Relaxed surfaces of ZnWN2 (P63/mmc)

Miller indices refer to the conventional cell with roughly a = 2.9 Å, c = 10.9 Å. A slab's termination, or an adsorbate's site, needn't be the most stable one. Unless it was free, the lattice is the bulk crystal's, which may come from another functional.

A (0001) slab (8 N, 4 W and 4 Zn atoms), relaxed in r2SCAN:
16
Lattice="2.9037 0 0 0 5.0293 0 0 0 25.5077" pbc="T T F"
Zn 0 4.931 7.59
N 1.452 0.771 8.788
N 0 3.39 8.867
W 0 1.686 10.004
W 1.452 4.171 10.1
N 1.452 0.86 11.333
N 0 3.319 11.383
Zn 0 0.02 12.747
Zn 1.452 2.495 12.76
N 1.452 4.225 14.125
N 0 1.655 14.175
W 0 3.373 15.408
W 1.452 0.829 15.504
N 1.452 4.154 16.641
N 0 1.744 16.72
Zn 1.452 2.613 17.918

A (0001) slab (8 N, 4 W and 4 Zn atoms), relaxed in r2SCAN with the first 8 atoms held:
16
Lattice="2.9037 0 0 0 5.0293 0 0 0 24.114" pbc="T T F"
N 0 1.676 9.966
N 1.452 4.191 9.966
Zn 0 0 11.36
Zn 1.452 2.515 11.36
N 1.452 0.838 12.754
N 0 3.353 12.754
W 0 1.676 14.052
W 1.452 4.191 14.052
N 0 1.605 7.533
N 1.452 4.12 7.533
W 1.452 0.828 8.606
W 0 3.343 8.606
N 1.452 0.839 15.235
N 0 3.353 15.235
Zn 1.452 0.841 17.199
Zn 0 3.355 17.199
